Relaxed structures: Pnma LaYO3(110) on Fm-3m Li2Te(111)

2 cells of LaYO3(110) on 7 of Li2Te(111), with [1-1-1] along [2-31]; the film is strained by +3.4% and +0.7% in the plane and −1.4% along its normal. The learned potential PET-MAD placed the film on the substrate, for up to three pairs of terminations. DFT then relaxed up to 6 Å on each side of the interface, with the rest of the substrate held and the rest of the film rigid, and the same atoms of each slab alone.

The interface (32 La, 70 Li, 96 O, 35 Te and 32 Y atoms), relaxed in r2SCAN+rVV10:
265
Lattice="-2.2925 11.9119 0 -9.1698 -7.9413 0 0 0 51.2" pbc="T T F"
Li -9.163 -2.644 6.863
Li -4.578 -2.644 6.863
Li -6.871 1.326 6.863
Li -2.286 1.327 6.863
Li -9.163 5.297 6.863
Li -4.578 5.297 6.863
Li -2.286 9.268 6.863
Te -9.165 -5.293 7.53
Te -6.872 -1.322 7.53
Te -2.288 -1.322 7.53
Te -9.165 2.649 7.53
Te -4.58 2.649 7.53
Te -6.872 6.619 7.53
Te -2.288 6.619 7.53
Li -6.87 -3.966 8.496
Li -9.162 0.005 8.496
Li -4.577 0.005 8.496
Li -11.455 3.975 8.496
Li -6.87 3.975 8.496
Li -2.285 3.975 8.496
Li -4.577 7.946 8.496
Li -9.171 -5.295 10.342
Li -6.878 -1.324 10.342
Li -2.293 -1.324 10.342
Li -9.171 2.646 10.342
Li -4.586 2.646 10.342
Li -6.878 6.617 10.342
Li -2.293 6.617 10.342
Te -6.877 -3.971 11.279
Te -9.17 0 11.279
Te -4.585 0 11.279
Te 0 0 11.279
Te -6.877 3.971 11.279
Te -2.292 3.971 11.279
Te -4.585 7.941 11.279
Li -9.17 -2.647 12.215
Li -4.585 -2.647 12.215
Li -6.877 1.323 12.215
Li -2.292 1.323 12.215
Li -9.17 5.294 12.215
Li -4.585 5.294 12.215
Li -2.292 9.265 12.215
Li -6.877 -3.971 14.087
Li -9.17 0 14.087
Li -4.585 0 14.087
Li 0 0 14.087
Li -6.877 3.971 14.087
Li -2.292 3.971 14.087
Li -4.585 7.941 14.087
Te -9.17 -2.647 15.023
Te -4.585 -2.647 15.023
Te -6.877 1.323 15.023
Te -2.292 1.323 15.023
Te -9.17 5.294 15.023
Te -4.585 5.294 15.023
Te -2.292 9.265 15.023
Li -9.17 -5.294 15.959
Li -6.877 -1.324 15.959
Li -2.292 -1.324 15.959
Li -9.17 2.647 15.959
Li -4.585 2.647 15.959
Li -6.877 6.618 15.959
Li -2.292 6.618 15.959
Li -9.17 -2.647 17.831
Li -4.585 -2.647 17.831
Li -6.877 1.323 17.831
Li -2.292 1.323 17.831
Li -9.17 5.294 17.831
Li -4.585 5.294 17.831
Li -2.292 9.265 17.831
Te -9.207 -5.28 18.712
Te -2.361 -1.322 18.717
Te -9.118 2.621 18.711
Te -6.902 6.593 18.663
Te -6.877 -1.258 18.822
Te -2.263 6.598 18.784
Te -4.533 2.653 18.896
Li -11.454 3.94 19.409
Li -6.911 -3.949 19.515
Li -4.647 7.925 19.513
Li -9.154 0.035 19.698
Li -4.605 0.047 19.767
Li -6.808 3.958 19.785
Li -2.258 3.929 19.925
Li -7.07 6.539 21.389
Li -2.288 7.127 21.408
Li -2.432 -1.335 21.517
Li -9.033 2.639 21.504
Li -9.121 -5.485 21.563
Li -6.918 -1.119 21.754
Te -2.26 11.706 22.009
Li -4.549 2.685 22.068
Te -7.04 -3.881 22.172
Te -4.751 7.821 22.207
Te -6.876 4.086 22.553
Te -9.37 0.117 22.944
Li -9.165 -2.615 23.114
Te -4.618 -0.034 23.13
Te -2.055 3.599 23.104
Li -4.915 -2.752 23.265
Li -2.838 9.496 23.375
Li -1.646 0.762 23.805
Li -2.971 5.952 23.974
Li -7.043 1.781 24.051
Li -8.027 6.923 24.195
La -9.744 3.871 24.899
O -5.087 -3.369 25.049
O -3.294 9.635 25.141
O -0.509 0.718 25.28
O -8.382 5.611 25.406
La -5.033 8.126 25.386
O -7.585 2.625 25.6
O -3.04 6.679 25.6
Y -5.32 -1.4 26.113
Y -6.499 4.486 26.145
Y -0.755 2.652 26.201
Y -1.733 8.419 26.178
O -10.339 2.674 26.812
O -5.88 6.588 26.906
La -1.388 -0.705 27.026
O -4.677 3.745 27.136
La -6.13 -4.701 27.195
O -3.511 -2.095 27.152
O -9.122 -0.19 27.198
O -6.703 -2.372 27.429
O -0.978 4.471 27.447
O -5.488 0.362 27.457
O -2.098 1.645 27.493
O -8.259 -5.858 27.556
La -7.649 1.51 27.627
La -3.164 5.412 27.594
O -3.156 8.391 27.879
O -7.688 4.359 27.977
Y -8.748 -1.992 28.43
Y -4.145 1.947 28.401
Y -9.839 4.063 28.605
Y -5.254 8.004 28.688
O -5.089 -4.101 29.214
O -0.487 -0.306 29.174
La -5.341 -1.367 29.536
O -9.166 2.099 29.536
La -0.728 2.621 29.537
O -4.585 6.069 29.542
O -6.018 2.412 29.704
O -1.445 6.436 29.71
O -7.516 -0.575 29.829
O -2.965 3.423 29.784
O -8.293 -3.605 30.024
O -3.717 0.341 30.015
La -6.514 4.707 29.993
La -1.934 8.746 29.965
O -9.283 5.279 30.369
O -4.728 9.259 30.377
Y -6.423 -4.55 30.979
Y -1.838 -0.58 30.979
Y -7.569 1.406 30.977
Y -2.984 5.377 30.977
O -5.837 -2.436 31.579
O -1.252 1.535 31.579
O -6.836 6.403 31.901
O -2.251 10.374 31.901
La -8.562 -1.949 31.975
La -3.977 2.022 31.975
O -9.113 0.339 32.243
O -7.717 3.346 32.158
O -4.529 4.31 32.243
O -3.132 7.317 32.158
La -9.897 4.228 32.424
La -5.312 8.199 32.424
O -5.973 0.77 32.49
O -1.388 4.74 32.49
O -7.708 -4.887 32.806
O -3.123 -0.916 32.806
Y -5.296 -1.221 33.413
Y -0.711 2.75 33.413
Y -6.44 4.737 33.413
Y -1.855 8.708 33.413
O -7.469 -1.522 34.019
O -2.884 2.448 34.019
O -9.2 -7.18 34.334
O -4.615 -3.21 34.334
La -7.568 1.27 34.406
La -2.983 5.24 34.406
O -8.353 5.162 34.581
O -3.768 9.133 34.581
O -9.746 2.163 34.66
O -5.161 6.133 34.66
La -6.616 -4.462 34.852
La -2.031 -0.491 34.852
O -6.046 3.068 34.926
O -1.461 7.039 34.926
O -9.338 -3.972 35.244
O -4.753 -0.001 35.244
Y -9.898 4.096 35.85
Y -5.314 8.067 35.85
Y -8.753 -1.86 35.852
Y -4.168 2.11 35.852
O -8.167 0.254 36.451
O -3.582 4.225 36.451
O -6.873 -2.819 36.774
O -2.288 1.152 36.774
La -6.306 4.712 36.847
La -1.722 8.682 36.847
O -7.755 -5.875 37.03
O -3.17 -1.905 37.03
O -6.858 7 37.116
O -2.273 10.97 37.116
La -5.349 -1.023 37.296
La -0.764 2.948 37.296
O -8.302 3.46 37.363
O -3.717 7.43 37.363
O -10.037 -2.197 37.679
O -5.453 1.774 37.679
Y -6.477 -4.485 38.285
Y -1.892 -0.514 38.285
Y -7.626 1.469 38.286
Y -3.041 5.44 38.286
O -9.799 1.168 38.892
O -5.214 5.138 38.892
O -6.941 -0.536 39.198
O -2.356 3.435 39.198
La -9.908 4.023 39.237
La -5.323 7.994 39.237
O -8.429 -4.135 39.431
O -3.844 -0.164 39.431
O -5.213 -3.062 39.509
O -0.628 0.908 39.509
La -8.889 -1.841 39.683
La -4.304 2.13 39.683
O -8.338 5.755 39.764
O -3.753 9.725 39.764
O -7.12 2.728 40.112
O -2.535 6.699 40.112
Y -6.482 4.788 40.642
Y -1.897 8.758 40.642
Y -5.414 -1.187 40.836
Y -0.829 2.784 40.836
O -10.428 2.929 41.243
O -5.843 6.899 41.243
La -6.422 -4.638 41.73
La -1.837 -0.667 41.73
O -9.154 -0.089 41.687
O -4.569 3.882 41.687
O -10.067 -3.066 41.794
O -5.482 0.905 41.794
O -7.07 -2.337 41.87
O -2.485 1.634 41.87
O -8.307 -5.858 42.154
O -3.723 -1.887 42.154
La -7.686 1.879 42.272
La -3.101 5.849 42.272
O -7.895 4.434 42.501
O -3.311 8.404 42.501
Y -8.91 -1.773 42.988
Y -4.325 2.197 42.988
Y -10.178 4.07 43.02
Y -5.594 8.04 43.02
O -7.481 7.141 43.694
O -2.897 11.111 43.694
O -9.366 2.184 43.964
O -4.781 6.155 43.964
O -6.077 2.788 44.072
O -1.492 6.758 44.072
La -6.64 4.987 44.351
La -2.055 8.957 44.351

The strained slab of Pnma LaYO3(110) alone (32 La, 96 O and 32 Y atoms), relaxed in r2SCAN+rVV10:
160
Lattice="-2.2925 11.9119 0 -9.1698 -7.9413 0 0 0 33.6" pbc="T T F"
La -9.677 3.842 7.133
O -5.042 -3.218 7.321
La -5.104 8.042 7.315
O -0.318 0.753 7.405
O -3.479 9.585 7.403
O -8.284 5.515 7.503
O -7.619 2.71 7.744
O -3.099 6.718 7.793
Y -5.29 -1.399 8.409
Y -6.502 4.469 8.414
Y -1.872 8.416 8.417
Y -0.641 2.575 8.466
O -10.343 2.669 8.992
O -5.873 6.652 9.001
La -6.034 -4.67 9.191
La -1.388 -0.722 9.181
O -9.135 -0.218 9.263
O -4.608 3.743 9.282
O -3.51 -2.044 9.459
O -5.498 0.462 9.599
O -0.94 4.481 9.569
O -6.668 -2.344 9.671
La -7.694 1.501 9.739
O -2.067 1.617 9.67
La -3.133 5.44 9.735
O -8.186 -5.859 9.772
O -7.67 4.346 10.198
O -3.116 8.404 10.162
Y -8.74 -1.982 10.6
Y -4.135 1.968 10.598
Y -9.835 4.064 10.814
Y -5.265 8.016 10.828
O -5.102 -4.179 11.346
O -0.482 -0.323 11.352
O -9.153 2.08 11.695
O -4.58 6.056 11.692
La -5.318 -1.369 11.752
La -0.708 2.632 11.764
O -5.979 2.429 11.924
O -1.427 6.425 11.888
O -7.512 -0.569 11.996
O -2.934 3.412 11.983
O -8.307 -3.587 12.228
O -3.715 0.349 12.204
La -6.496 4.72 12.204
La -1.922 8.74 12.184
O -9.329 5.275 12.58
O -4.793 9.262 12.565
Y -6.423 -4.554 13.155
Y -1.838 -0.584 13.155
Y -7.569 1.402 13.153
Y -2.984 5.373 13.153
O -5.837 -2.44 13.755
O -1.252 1.531 13.755
O -6.836 6.399 14.077
O -2.251 10.37 14.077
La -8.562 -1.953 14.15
La -3.977 2.018 14.15
O -7.717 3.343 14.333
O -3.132 7.313 14.333
O -9.113 0.335 14.419
O -4.528 4.306 14.419
La -9.897 4.224 14.599
La -5.312 8.195 14.599
O -5.972 0.766 14.666
O -1.387 4.736 14.666
O -7.708 -4.891 14.982
O -3.123 -0.92 14.982
Y -5.296 -1.225 15.589
Y -0.711 2.746 15.589
Y -6.44 4.733 15.588
Y -1.855 8.704 15.588
O -7.469 -1.526 16.195
O -2.884 2.444 16.195
O -9.2 -7.184 16.509
O -4.615 -3.214 16.509
La -7.568 1.266 16.581
La -2.983 5.236 16.581
O -9.745 2.159 16.836
O -8.353 5.159 16.756
O -5.161 6.13 16.836
O -3.768 9.129 16.756
La -6.616 -4.465 17.028
La -2.031 -0.495 17.028
O -6.046 3.064 17.102
O -1.461 7.035 17.102
O -9.338 -3.976 17.42
O -4.753 -0.005 17.42
Y -8.753 -1.864 18.027
Y -4.168 2.106 18.027
Y -9.898 4.092 18.025
Y -5.313 8.063 18.025
O -8.167 0.25 18.627
O -3.582 4.221 18.627
O -6.873 -2.823 18.949
O -2.288 1.148 18.949
La -6.306 4.708 19.022
La -1.722 8.678 19.022
O -7.754 -5.879 19.206
O -3.17 -1.909 19.206
O -6.858 6.996 19.291
O -2.273 10.967 19.291
La -5.349 -1.027 19.471
La -0.764 2.944 19.471
O -8.302 3.456 19.538
O -3.717 7.426 19.538
O -10.037 -2.2 19.854
O -5.452 1.77 19.854
Y -6.477 -4.489 20.461
Y -1.892 -0.518 20.461
Y -7.625 1.465 20.461
Y -3.041 5.436 20.461
O -9.799 1.164 21.067
O -5.214 5.134 21.067
O -6.941 -0.54 21.374
O -2.356 3.431 21.374
La -9.908 4.019 21.413
La -5.323 7.99 21.413
O -8.429 -4.138 21.606
O -3.844 -0.168 21.606
O -5.213 -3.066 21.684
O -0.628 0.904 21.684
La -8.889 -1.845 21.858
La -4.304 2.126 21.858
O -8.337 5.751 21.939
O -3.752 9.721 21.939
O -7.12 2.724 22.288
O -2.535 6.695 22.288
Y -6.482 4.784 22.817
Y -1.897 8.755 22.817
Y -5.414 -1.191 23.011
Y -0.829 2.78 23.011
O -10.427 2.925 23.418
O -5.842 6.895 23.418
La -6.422 -4.642 23.906
La -1.837 -0.671 23.906
O -9.154 -0.093 23.862
O -4.569 3.878 23.862
O -10.067 -3.07 23.969
O -7.069 -2.341 24.046
O -5.482 0.901 23.969
O -2.485 1.63 24.046
O -8.307 -5.862 24.33
O -3.722 -1.891 24.33
La -7.686 1.875 24.448
La -3.101 5.845 24.448
O -7.895 4.43 24.677
O -3.31 8.401 24.677
Y -8.91 -1.777 25.164
Y -4.325 2.193 25.164
Y -10.178 4.066 25.195
Y -5.593 8.036 25.195
O -7.481 7.137 25.869
O -2.896 11.107 25.869
O -9.366 2.18 26.139
O -4.781 6.151 26.139
O -6.077 2.784 26.248
O -1.492 6.755 26.248
La -6.64 4.983 26.527
La -2.055 8.954 26.527
